Relaxed structures: R-3c TeO3(0001) on P42/mbc SeO2(100)

2 cells of TeO3(0001) on 1 of SeO2(100), with [2-1-10] along [001]; the film is strained by +3.6% and −2.5% in the plane and −1.1% along its normal. The learned potential PET-MAD placed the film on the substrate, for up to three pairs of terminations. DFT then relaxed up to 6 Å on each side of the interface, with the rest of the substrate held and the rest of the film rigid, and the same atoms of each slab alone.

The interface (94 O, 20 Se and 18 Te atoms), relaxed in r2SCAN+rVV10:
132
Lattice="5.0592 0 0 0 8.2437 0 0 0 56" pbc="T T F"
O 5.044 2.524 6.917
Se 5.049 2.302 8.49
O 1.252 0.961 8.676
O 3.795 0.953 8.69
O 2.537 3.682 8.849
Se 2.529 5.262 9.207
Se 2.516 1.067 9.913
O 1.21 5.241 10.416
O 2.512 7.723 10.373
O 3.812 5.259 10.461
Se 5.05 6.588 10.597
O 5.055 1.466 11.26
O 0.01 6.756 12.207
Se 5.058 1.723 12.864
O 1.27 3.013 12.925
O 3.791 3.016 12.927
O 2.53 0.502 13.213
Se 2.53 7.13 13.497
Se 2.53 3.008 14.215
O 2.53 4.624 14.5
Se 0 5.824 14.803
O 1.265 7.114 14.787
O 3.794 7.114 14.787
O 0 2.704 15.415
O 0 5.539 16.42
O 1.265 1.13 17.047
O 3.794 1.13 17.047
Se 0 2.42 17.031
O 2.53 3.619 17.335
Se 2.53 5.236 17.619
Se 2.53 1.114 18.337
O 2.53 7.741 18.622
O 1.265 5.252 18.909
O 3.794 5.252 18.909
Se 0 6.542 18.925
O 0 1.418 19.537
O 0 6.826 20.542
Se 0 1.702 21.153
O 1.265 2.992 21.169
O 3.794 2.992 21.169
O 2.53 0.502 21.457
Se 2.53 7.13 21.741
Se 2.53 3.008 22.459
O 2.525 4.604 22.788
O 1.26 7.136 23.015
O 3.784 7.125 23.035
Se 0.002 5.845 23.077
O 5.04 2.642 23.74
O 0.033 5.576 24.679
O 1.51 1.178 25.164
Se 0.131 2.338 25.332
O 4.114 0.888 25.561
O 2.976 3.429 25.67
Se 2.771 5.028 25.96
Se 2.612 0.856 26.562
O 2.462 7.492 26.562
O 1.349 4.866 26.918
Se 0.178 6.362 27.391
O 3.993 5.151 27.456
O 2.968 3.028 28.545
O 4.075 7.437 28.699
O 1.149 6.239 28.88
O 1.156 0.917 29.047
Te 0.411 7.767 29.918
Te 2.874 3.362 30.269
O 4.591 3.572 30.992
O 1.916 4.766 31.044
O 4.373 0.681 31.094
O 4.708 6.255 31.142
O 1.941 7.572 31.193
O 2.09 2.075 31.334
Te 0.312 4.899 32.241
Te 2.88 0.566 32.26
O 1.262 0.706 33.334
O 0.995 3.434 33.299
O 3.745 4.829 33.282
O 3.789 1.891 33.355
O 1.276 6.066 33.386
O 3.623 7.468 33.376
Te 0.341 1.986 34.408
Te 2.88 6.092 34.454
O 4.664 0.555 35.509
O 1.948 2.012 35.521
O 4.511 3.271 35.524
O 2.134 4.677 35.509
O 4.478 6.134 35.521
O 1.981 7.393 35.524
Te 2.881 3.319 36.593
Te 0.352 7.441 36.593
O 1.286 0.502 37.665
O 3.629 1.961 37.678
O 1.252 3.366 37.662
O 3.816 4.624 37.665
O 1.1 6.083 37.678
O 3.781 7.488 37.662
Te 2.882 0.571 38.743
Te 0.353 4.692 38.743
O 4.478 0.638 39.821
O 1.981 1.897 39.824
O 4.664 3.303 39.809
O 1.948 4.76 39.821
O 4.511 6.019 39.824
O 2.134 7.425 39.809
Te 0.352 1.945 40.893
Te 2.881 6.067 40.893
O 1.1 0.587 41.978
O 3.781 1.992 41.962
O 1.286 3.25 41.965
O 3.629 4.709 41.978
O 1.252 6.114 41.962
O 3.816 7.372 41.965
Te 0.352 7.414 43.027
Te 2.891 3.28 43.068
O 4.669 6.022 44.123
O 1.955 7.415 44.111
O 4.552 0.467 44.193
O 2.194 1.854 44.205
O 4.504 3.349 44.175
O 2.009 4.569 44.219
Te 2.915 0.383 45.221
Te 0.363 4.68 45.24
O 1.15 3.213 46.289
O 3.594 7.228 46.257
O 1.242 5.954 46.387
O 1.349 0.45 46.474
O 3.696 1.715 46.485
O 3.967 4.605 46.503
Te 0.348 1.829 47.254
Te 2.81 5.784 47.556
O 2.232 4.359 48.525
O 3.312 6.998 48.801
O 0.333 1.842 49.02

The strained slab of R-3c TeO3(0001) alone (54 O and 18 Te atoms), relaxed in r2SCAN+rVV10:
72
Lattice="5.0592 0 0 0 8.2437 0 0 0 33.6" pbc="T T F"
O 2.987 3.418 6.547
O 0.272 6.405 6.774
O 1.047 0.965 7.081
Te 0.523 7.728 7.941
Te 2.927 3.415 8.302
O 4.375 0.616 9.044
O 4.626 3.56 9.076
O 1.935 4.781 9.091
O 2.034 7.548 9.191
O 2.164 2.06 9.313
O 4.753 6.296 9.338
Te 2.943 0.559 10.295
Te 0.358 4.891 10.316
O 1.308 0.707 11.341
O 1.061 3.412 11.344
O 3.861 1.879 11.378
O 3.8 4.799 11.372
O 3.658 7.481 11.448
O 1.343 6.054 11.451
Te 0.401 1.976 12.461
Te 2.936 6.081 12.511
O 4.722 0.544 13.565
O 2.006 2.002 13.577
O 4.569 3.26 13.58
O 2.192 4.666 13.565
O 4.536 6.123 13.577
O 2.039 7.382 13.58
Te 2.939 3.308 14.649
Te 0.41 7.43 14.649
O 1.344 0.491 15.721
O 3.687 1.95 15.733
O 1.309 3.355 15.717
O 3.874 4.613 15.721
O 1.157 6.072 15.733
O 3.839 7.477 15.717
Te 2.94 0.56 16.799
Te 0.41 4.681 16.799
O 4.536 0.627 17.877
O 2.039 1.886 17.88
O 4.722 3.292 17.865
O 2.006 4.749 17.877
O 4.569 6.008 17.88
O 2.192 7.414 17.865
Te 0.41 1.934 18.949
Te 2.939 6.056 18.949
O 1.157 0.576 20.034
O 3.839 1.981 20.018
O 1.344 3.239 20.021
O 3.687 4.698 20.034
O 1.309 6.103 20.018
O 3.874 7.361 20.021
Te 2.949 3.269 21.124
Te 0.41 7.403 21.083
O 4.61 0.456 22.249
O 4.562 3.338 22.231
O 4.727 6.011 22.179
O 2.013 7.404 22.167
O 2.252 1.843 22.261
O 2.066 4.558 22.275
Te 2.973 0.372 23.277
Te 0.421 4.669 23.296
O 1.208 3.202 24.344
O 3.652 7.217 24.313
O 1.3 5.943 24.443
O 1.407 0.439 24.53
O 3.754 1.704 24.541
O 4.025 4.594 24.558
Te 0.406 1.819 25.31
Te 2.868 5.773 25.612
O 2.29 4.348 26.581
O 3.369 6.987 26.856
O 0.391 1.831 27.076
